Relaxed structures from a DFT study of trimethyl(pyrrolidino)silane adsorbed on amorphous SiO2 with 2.1 OSiMe3 and 2.1 OH per nm²

They can include metastable forms and reference structures, such as a clean host or a free molecule. Learned potentials proposed many of the starting structures, and made any amorphous part.

A slab (C16H53NO60Si33), relaxed in r2SCAN+rVV10 with the first 34 atoms held:
163
Lattice="12.0481 0 0 -0.1842 12.0409 0 0 0 38" pbc="T T F"
H 6.495 8.504 5
H 1.397 2.37 5.221
H 5.891 4.253 5.189
H 11.44 11.547 5.236
O 0.269 11.591 5.618
O 0.771 2.226 5.933
O 8.161 3.645 6.092
H 10.633 4.226 6.212
Si 6.606 3.958 6.436
Si 6.571 8.685 6.449
Si 0.771 0.764 6.654
O 7.192 10.182 6.744
H 2.94 4.14 6.884
Si 9.444 3.98 7.027
O 5.941 2.668 7.147
O 7.549 7.546 7.092
O 5.076 8.57 7.086
O 2.237 0.405 7.21
O 6.488 5.182 7.481
O 9.145 0.083 7.704
O 11.695 0.874 7.784
O 9.067 5.368 7.81
O 3.884 10.753 7.875
O 9.703 2.679 7.951
Si 7.654 6.183 7.968
Si 7.948 10.878 8
Si 3.326 0.06 8.346
Si 10.2 1.178 8.301
Si 4.285 9.267 8.312
O 8.806 9.659 8.647
O 2.967 8.441 8.835
O 6.863 11.426 9.101
O 5.329 9.28 9.562
O 2.308 11.819 9.685
Si 3.013 4.294 8.331
O 3.014 5.891 8.454
O 4.472 1.162 8.66
Si 5.364 2.514 8.666
O 4.384 3.745 8.99
O 1.805 3.592 9.156
O 7.315 6.441 9.525
Si 2.85 7.017 9.57
O 6.535 2.611 9.799
O 10.339 1.098 9.907
Si 9.199 9.48 10.215
O 1.409 6.776 10.276
O 10.672 10.034 10.504
O 11.74 3.26 10.568
O 4.141 7.021 10.569
Si 1.308 3.312 10.677
O 9.01 7.968 10.716
Si 7.097 11.485 10.7
O 9.039 3.17 10.786
Si 10.454 2.358 10.935
Si 4.969 8.39 10.908
Si 7.604 2.434 11.007
Si 7.67 7.08 10.958
Si 2.009 0.288 11.14
O 7.939 0.853 11.079
O 8.168 10.355 11.106
O 1.978 1.921 11.22
O 0.321 11.825 11.382
O 6.413 7.981 11.503
O 1.718 4.572 11.644
Si 1.181 6.114 11.75
O 5.837 11.283 11.692
O 3.971 9.241 11.849
Si 11.399 10.624 11.822
O 7.981 6.002 12.103
O 2.76 11.614 12.263
O 10.709 1.838 12.432
O 11.726 6.117 12.359
O 0.214 9.372 12.37
O 7.089 2.776 12.507
O 1.955 7.198 12.7
Si 3.362 10.264 12.944
O 10.318 11.272 12.873
Si 1.147 8.471 13.349
H 7.952 10.251 13.287
Si 5.944 11.232 13.338
Si 10.282 0.735 13.529
H 4.366 3.586 13.7
Si 8.322 6.25 13.687
Si 7.321 1.86 13.849
O 9.735 7.056 13.785
O 7.137 10.23 13.805
O 6.21 0.694 13.883
O 8.739 1.08 13.908
Si 11.255 6.533 13.885
O 2.275 9.499 13.877
O 4.563 10.666 13.933
H 5.263 5.078 14.019
H 6.984 8.022 14.15
O 8.581 4.867 14.435
O 7.152 7.106 14.406
O 0.133 7.793 14.406
C 4.676 4.281 14.484
H 7.922 4.211 14.713
O 11.178 0.857 14.845
H 3.772 4.74 14.893
O 11.478 5.305 14.877
O 7.046 2.806 15.127
H 11.004 9.773 15.199
H 4.811 8.468 15.355
H 1.667 11.377 15.399
H 2.815 7.214 15.667
Si 5.632 3.419 15.828
H 4.441 1.239 15.861
H 1.83 0.981 16.04
H 1.052 3.124 16.083
C 10.713 10.322 16.095
H 9.621 10.366 16.118
H 7.349 10.909 16.141
C 1.259 12.011 16.188
Si 11.451 12.026 16.189
H 9.839 3.195 16.41
H 5.475 7.194 16.384
C 4.744 8 16.351
H 1.937 4.601 16.481
Si 11.553 4.991 16.507
C 4.648 2.035 16.578
C 3.301 7.532 16.592
H 1.818 9.163 16.619
H 3.741 10.506 16.621
C 1.063 3.997 16.74
H 6.821 5.403 16.702
H 7.915 7.942 16.768
H 3.69 2.428 16.931
C 10.033 4.068 17.035
H 9.167 4.727 16.965
H 11.034 9.725 16.954
C 6.224 4.597 17.134
H 0.437 7.207 17.128
H 1.651 11.646 17.139
H 10.722 7.193 17.236
C 2.613 8.755 17.245
C 7.064 11.097 17.178
H 6.275 11.853 17.169
H 3.296 6.683 17.28
H 5.162 1.598 17.437
C 11.626 6.606 17.427
N 4.964 8.967 17.415
C 3.752 9.774 17.444
C 11.014 0.835 17.721
H 9.942 1.033 17.671
H 5.378 5.054 17.654
H 7.927 11.527 17.695
H 1.187 3.651 17.769
C 7.748 8.183 17.821
H 11.524 1.782 17.896
H 6.836 4.079 17.875
Si 6.474 9.532 18.03
H 10.122 3.736 18.073
H 2.17 8.483 18.204
H 8.702 8.508 18.245
H 7.449 7.266 18.335
H 3.667 10.327 18.383
H 11.685 6.437 18.506
H 11.195 0.192 18.587
C 6.248 9.943 19.843
H 5.523 10.746 19.991
H 7.192 10.277 20.282
H 5.902 9.073 20.406

A slab (C16H53NO60Si33), relaxed in r2SCAN+rVV10 with the first 34 atoms held:
163
Lattice="12.0481 0 0 -0.1842 12.0409 0 0 0 38" pbc="T T F"
H 6.495 8.504 5
H 1.397 2.37 5.221
H 5.891 4.253 5.189
H 11.44 11.547 5.236
O 0.269 11.591 5.618
O 0.771 2.226 5.933
O 8.161 3.645 6.092
H 10.633 4.226 6.212
Si 6.606 3.958 6.436
Si 6.571 8.685 6.449
Si 0.771 0.764 6.654
O 7.192 10.182 6.744
H 2.94 4.14 6.884
Si 9.444 3.98 7.027
O 5.941 2.668 7.147
O 7.549 7.546 7.092
O 5.076 8.57 7.086
O 2.237 0.405 7.21
O 6.488 5.182 7.481
O 9.145 0.083 7.704
O 11.695 0.874 7.784
O 9.067 5.368 7.81
O 3.884 10.753 7.875
O 9.703 2.679 7.951
Si 7.654 6.183 7.968
Si 7.948 10.878 8
Si 3.326 0.06 8.346
Si 10.2 1.178 8.301
Si 4.285 9.267 8.312
O 8.806 9.659 8.647
O 2.967 8.441 8.835
O 6.863 11.426 9.101
O 5.329 9.28 9.562
O 2.308 11.819 9.685
Si 3.007 4.298 8.332
O 2.998 5.894 8.465
O 4.472 1.164 8.662
Si 5.363 2.518 8.666
O 4.378 3.747 8.988
O 1.798 3.601 9.161
O 7.333 6.447 9.531
Si 2.845 7.022 9.58
O 6.537 2.627 9.795
O 10.339 1.095 9.905
Si 9.185 9.479 10.218
O 1.409 6.788 10.303
O 10.655 10.051 10.476
O 11.738 3.254 10.581
O 4.138 7.024 10.575
Si 1.305 3.318 10.682
O 9.01 7.973 10.747
Si 7.088 11.495 10.697
O 9.049 3.166 10.801
Si 10.458 2.343 10.947
Si 4.976 8.387 10.911
Si 7.606 2.442 11.004
Si 7.674 7.07 10.981
Si 2.008 0.304 11.128
O 7.939 0.861 11.061
O 8.148 10.353 11.111
O 1.99 1.934 11.222
O 0.315 11.854 11.349
O 6.414 7.971 11.51
O 1.703 4.575 11.657
O 5.812 11.319 11.673
Si 1.167 6.115 11.769
Si 11.425 10.623 11.773
O 3.978 9.243 11.851
O 7.977 5.969 12.105
O 0.295 9.374 12.232
O 2.756 11.624 12.246
O 10.732 1.793 12.432
O 11.705 6.119 12.374
O 7.082 2.778 12.503
O 1.935 7.184 12.743
Si 3.361 10.277 12.928
O 10.382 11.221 12.883
H 7.836 10.151 13.138
Si 1.138 8.503 13.308
Si 5.922 11.287 13.319
Si 10.286 0.68 13.515
Si 8.38 5.971 13.687
O 8.729 0.999 13.818
Si 7.353 1.842 13.82
O 7.161 10.371 13.791
O 6.166 0.751 13.874
Si 11.258 6.563 13.899
O 9.689 6.937 13.878
O 2.26 9.526 13.855
O 4.547 10.706 13.923
O 8.894 4.506 14.121
H 4.328 3.03 14.244
O 0.037 7.918 14.333
H 2.185 0.623 14.383
O 7.101 6.508 14.51
H 4.919 4.659 14.609
H 8.314 3.989 14.705
H 1.616 2.236 14.793
O 11.087 0.817 14.885
O 11.667 5.424 14.95
H 4.409 7.199 14.984
C 4.571 3.723 15.055
C 1.809 1.241 15.202
O 7.223 2.726 15.166
H 6.078 8.888 15.203
H 7.085 6.843 15.428
H 11.807 10.115 15.403
H 3.645 3.922 15.597
H 9.146 8.586 15.734
H 3.395 8.406 15.767
Si 0.273 0.487 15.935
H 2.615 1.325 15.935
C 4.289 7.797 15.889
H 8.347 10.146 15.855
Si 5.885 2.999 16.149
C 5.525 8.682 16.115
H 1.339 10.394 16.13
H 5.018 0.663 16.208
C 0.288 10.688 16.166
C 8.842 9.366 16.436
H 5.214 9.647 16.549
H 1.35 3.476 16.592
H 10.057 3.461 16.582
Si 11.707 5.312 16.604
H 2.079 5.073 16.769
C 5.371 1.393 16.938
H 9.292 5.013 16.885
H 4.373 5.851 16.867
H 9.748 9.797 16.869
C 1.237 4.447 17.07
C 10.167 4.404 17.123
H 6.769 5.127 17.084
C 4.222 6.895 17.14
H 0.608 7.55 17.055
H 10.899 7.628 17.067
N 6.36 7.916 17.063
H -0.111 10.37 17.132
C 11.753 7.016 17.359
H 6.215 0.958 17.479
C 6.485 4.148 17.477
C 11.855 1.198 17.591
H 11.723 2.276 17.594
H 4.572 1.566 17.665
H 3.267 6.967 17.664
Si 7.725 8.755 17.789
H 10.919 0.742 17.928
H 7.354 3.716 17.982
C 5.376 7.38 18.019
H 10.149 4.195 18.196
H 1.302 4.302 18.152
H 5.706 4.301 18.227
H 6.542 10.909 18.182
H 0.576 0.95 18.329
H 8.839 6.62 18.45
H 11.752 6.942 18.451
H 5.814 6.594 18.634
H 5.013 8.174 18.693
C 7.144 10.231 18.79
C 8.558 7.549 18.949
H 8.003 10.799 19.159
H 9.467 7.989 19.366
H 6.547 9.941 19.657
H 7.903 7.296 19.786

A slab (C16H53NO60Si33), relaxed in r2SCAN+rVV10 with the first 34 atoms held:
163
Lattice="12.0481 0 0 -0.1842 12.0409 0 0 0 38" pbc="T T F"
H 6.495 8.504 5
H 1.397 2.37 5.221
H 5.891 4.253 5.189
H 11.44 11.547 5.236
O 0.269 11.591 5.618
O 0.771 2.226 5.933
O 8.161 3.645 6.092
H 10.633 4.226 6.212
Si 6.606 3.958 6.436
Si 6.571 8.685 6.449
Si 0.771 0.764 6.654
O 7.192 10.182 6.744
H 2.94 4.14 6.884
Si 9.444 3.98 7.027
O 5.941 2.668 7.147
O 7.549 7.546 7.092
O 5.076 8.57 7.086
O 2.237 0.405 7.21
O 6.488 5.182 7.481
O 9.145 0.083 7.704
O 11.695 0.874 7.784
O 9.067 5.368 7.81
O 3.884 10.753 7.875
O 9.703 2.679 7.951
Si 7.654 6.183 7.968
Si 7.948 10.878 8
Si 3.326 0.06 8.346
Si 10.2 1.178 8.301
Si 4.285 9.267 8.312
O 8.806 9.659 8.647
O 2.967 8.441 8.835
O 6.863 11.426 9.101
O 5.329 9.28 9.562
O 2.308 11.819 9.685
Si 3.014 4.295 8.33
O 3.014 5.892 8.453
O 4.472 1.163 8.66
Si 5.364 2.514 8.665
O 4.385 3.746 8.99
O 1.807 3.593 9.158
O 7.317 6.438 9.527
Si 2.851 7.017 9.57
O 6.536 2.612 9.795
O 10.34 1.097 9.907
Si 9.204 9.478 10.212
O 1.41 6.775 10.276
O 10.679 10.03 10.497
O 11.741 3.261 10.564
O 4.143 7.02 10.567
Si 1.309 3.312 10.678
O 9.014 7.967 10.713
Si 7.101 11.479 10.701
O 9.04 3.168 10.781
Si 10.456 2.359 10.932
Si 4.97 8.39 10.907
Si 7.605 2.434 11.002
Si 7.672 7.081 10.959
Si 2.014 0.287 11.143
O 7.933 0.853 11.082
O 8.178 10.357 11.104
O 1.976 1.92 11.221
O 0.329 11.817 11.391
O 6.415 7.986 11.498
O 1.715 4.573 11.646
O 5.847 11.261 11.697
Si 1.179 6.117 11.75
O 3.966 9.238 11.845
Si 11.396 10.621 11.82
O 7.981 6.011 12.112
O 2.773 11.618 12.263
O 10.712 1.844 12.432
O 11.723 6.124 12.357
O 0.197 9.365 12.382
O 7.093 2.784 12.501
O 1.953 7.201 12.7
Si 3.366 10.262 12.943
O 10.306 11.275 12.858
Si 5.95 11.225 13.342
Si 1.143 8.47 13.355
H 7.997 10.311 13.384
Si 10.282 0.736 13.521
H 4.466 3.863 13.711
Si 8.306 6.299 13.695
Si 7.319 1.862 13.839
O 9.738 7.07 13.789
O 7.149 10.245 13.843
O 6.211 0.694 13.867
O 8.74 1.083 13.906
Si 11.252 6.532 13.886
O 2.269 9.506 13.871
O 4.572 10.647 13.934
H 7.041 8.138 14.117
H 5.34 5.286 14.303
O 7.155 7.212 14.369
O 0.14 7.782 14.417
O 8.515 4.934 14.493
C 4.734 4.429 14.608
H 7.852 4.259 14.703
O 11.183 0.836 14.838
O 11.459 5.289 14.861
H 3.808 4.827 15.032
O 7.034 2.805 15.114
H 10.877 9.724 15.168
H 4.154 1.386 15.484
H 1.531 11.327 15.538
H 3.046 7.336 15.571
H 5.154 8.521 15.703
H 0.814 2.867 15.854
Si 5.613 3.358 15.851
H 9.394 10.397 15.853
C 10.473 10.3 16.001
Si 11.282 11.964 16.206
C 4.57 1.905 16.349
H 1.902 4.199 16.252
H 5.565 6.974 16.445
C 1.076 11.843 16.386
H 1.707 0.796 16.456
H 9.683 3.298 16.454
C 0.977 3.697 16.546
Si 11.595 4.886 16.466
H 2.901 9.608 16.45
H 7.033 10.74 16.485
C 3.444 7.542 16.566
C 4.933 7.855 16.555
H 8.056 7.767 16.765
H 5.145 1.18 16.929
H 10.62 9.703 16.906
H 3.737 2.248 16.969
H 9.217 4.898 17.023
H 6.86 5.138 17.005
C 10.004 4.144 17.064
H 0.8 6.927 17.07
H 3.252 6.673 17.206
C 2.885 8.813 17.198
C 6.195 4.33 17.319
H 1.348 11.293 17.29
C -0.099 6.433 17.436
H 11.119 7.139 17.351
H 9.675 1.024 17.525
H 1.121 3.287 17.548
H 1.865 8.724 17.574
C 7.045 10.793 17.577
C 10.73 0.786 17.679
C 8.01 7.9 17.849
H 11.253 1.716 17.905
H 5.356 4.782 17.854
N 5.152 8.504 17.851
H 8.023 11.173 17.883
H 6.297 11.528 17.888
H 6.745 3.696 18.018
H 10.098 3.808 18.099
H 8.99 8.251 18.184
H 7.832 6.924 18.306
C 3.896 9.124 18.306
Si 6.684 9.118 18.349
H 0.042 6.209 18.497
H 3.992 10.209 18.455
H 10.802 0.14 18.558
H 3.58 8.693 19.265
C 6.645 9.331 20.206
H 5.861 10.028 20.512
H 7.594 9.728 20.573
H 6.46 8.379 20.709

A slab (C16H53NO60Si33), relaxed in r2SCAN+rVV10 with the first 34 atoms held:
163
Lattice="12.0481 0 0 -0.1842 12.0409 0 0 0 38" pbc="T T F"
H 6.495 8.504 5
H 1.397 2.37 5.221
H 5.891 4.253 5.189
H 11.44 11.547 5.236
O 0.269 11.591 5.618
O 0.771 2.226 5.933
O 8.161 3.645 6.092
H 10.633 4.226 6.212
Si 6.606 3.958 6.436
Si 6.571 8.685 6.449
Si 0.771 0.764 6.654
O 7.192 10.182 6.744
H 2.94 4.14 6.884
Si 9.444 3.98 7.027
O 5.941 2.668 7.147
O 7.549 7.546 7.092
O 5.076 8.57 7.086
O 2.237 0.405 7.21
O 6.488 5.182 7.481
O 9.145 0.083 7.704
O 11.695 0.874 7.784
O 9.067 5.368 7.81
O 3.884 10.753 7.875
O 9.703 2.679 7.951
Si 7.654 6.183 7.968
Si 7.948 10.878 8
Si 3.326 0.06 8.346
Si 10.2 1.178 8.301
Si 4.285 9.267 8.312
O 8.806 9.659 8.647
O 2.967 8.441 8.835
O 6.863 11.426 9.101
O 5.329 9.28 9.562
O 2.308 11.819 9.685
Si 3.013 4.3 8.329
O 3.028 5.896 8.456
O 4.471 1.162 8.658
Si 5.36 2.514 8.662
O 4.378 3.743 8.989
O 1.798 3.615 9.157
O 7.315 6.464 9.519
Si 2.859 7.021 9.571
O 6.53 2.619 9.789
O 10.337 1.089 9.905
Si 9.18 9.474 10.22
O 1.413 6.79 10.27
O 10.655 10.033 10.487
O 11.729 3.267 10.551
O 4.135 7.032 10.584
O 9.039 3.163 10.742
Si 1.295 3.323 10.672
Si 7.087 11.496 10.701
O 9.002 7.968 10.755
Si 10.45 2.357 10.924
Si 4.978 8.395 10.921
Si 7.601 2.45 10.992
Si 7.669 7.059 10.974
Si 1.998 0.302 11.129
O 7.925 0.867 11.083
O 8.149 10.356 11.109
O 1.973 1.935 11.212
O 0.302 11.854 11.335
O 6.412 7.952 11.524
O 1.677 4.585 11.652
Si 1.157 6.131 11.733
O 5.82 11.306 11.686
Si 11.403 10.641 11.781
O 3.989 9.252 11.872
O 7.978 5.899 12.032
O 11.68 6.173 12.297
O 0.261 9.404 12.297
O 2.728 11.616 12.26
O 10.74 1.821 12.411
O 7.092 2.837 12.485
O 1.91 7.194 12.723
O 10.34 11.259 12.862
Si 3.36 10.285 12.95
H 7.863 10.193 13.236
Si 1.128 8.504 13.325
Si 5.931 11.318 13.334
Si 10.28 0.723 13.498
O 9.366 4.164 13.46
Si 8.579 5.594 13.506
O 6.189 0.798 13.84
O 8.738 1.073 13.848
Si 7.355 1.922 13.818
Si 11.253 6.547 13.841
O 9.656 6.78 13.875
O 2.27 9.503 13.877
O 7.153 10.402 13.854
O 4.547 10.744 13.934
H 10.179 4.104 13.976
O 0.021 7.879 14.341
H 4.623 7.741 14.358
O 7.416 5.567 14.622
O 11.16 0.859 14.834
O 11.659 5.308 14.791
H 7.207 4.665 14.917
H 4.981 6.131 14.961
O 7.139 2.81 15.153
H 3.375 6.844 15.213
C 4.448 7.054 15.191
H 4.179 1.73 15.332
H 10.584 9.762 15.333
H 1.365 11.06 15.525
H 4.201 3.467 15.67
H 6.974 9.082 15.894
H 9.166 10.644 15.901
C 4.444 2.482 16.078
H 0.898 2.915 16.067
C 10.22 10.437 16.11
H 2.033 4.251 16.235
Si 11.222 12.003 16.219
H 1.747 0.569 16.343
C 0.997 11.675 16.348
H 9.848 3.468 16.418
Si 11.77 5.041 16.437
H 3.998 10.041 16.404
Si 6.245 2.385 16.523
H 7.483 7.5 16.48
H 6.037 11.936 16.457
C 1.108 3.827 16.631
C 6.833 8.352 16.694
H 9.334 5.115 16.793
Si 5.053 7.812 16.787
H 0.946 7.154 16.911
H 7.795 0.492 16.982
H 3.815 2.325 16.958
C 10.119 4.373 16.967
C 6.718 0.66 17.056
H 10.261 9.896 17.06
H 11.265 7.342 17.185
C 3.964 9.289 17.195
C 0.059 6.655 17.304
H 2.918 8.983 17.306
H 1.237 11.15 17.276
H 6.418 4.651 17.533
H 2.926 6.151 17.546
H 9.807 1.275 17.609
H 7.161 8.815 17.629
C 10.85 0.964 17.689
H 1.289 3.555 17.674
H 11.457 1.861 17.817
C 6.675 3.628 17.83
H 10.114 4.127 18.032
H 3.9 4.751 17.992
N 4.941 6.606 18.033
H 6.433 0.497 18.099
H 7.734 3.594 18.086
H 4.269 9.77 18.129
C 3.724 5.815 18.214
H 0.209 6.49 18.374
H 10.948 0.363 18.597
H 6.105 3.404 18.737
H 6.627 6.498 19.334
C 5.581 6.824 19.34
H 5.576 7.888 19.618
C 3.363 5.986 19.686
H 2.856 6.945 19.834
H 2.717 5.192 20.068
C 4.744 6.013 20.338
H 5.135 4.995 20.412
H 4.75 6.448 21.338
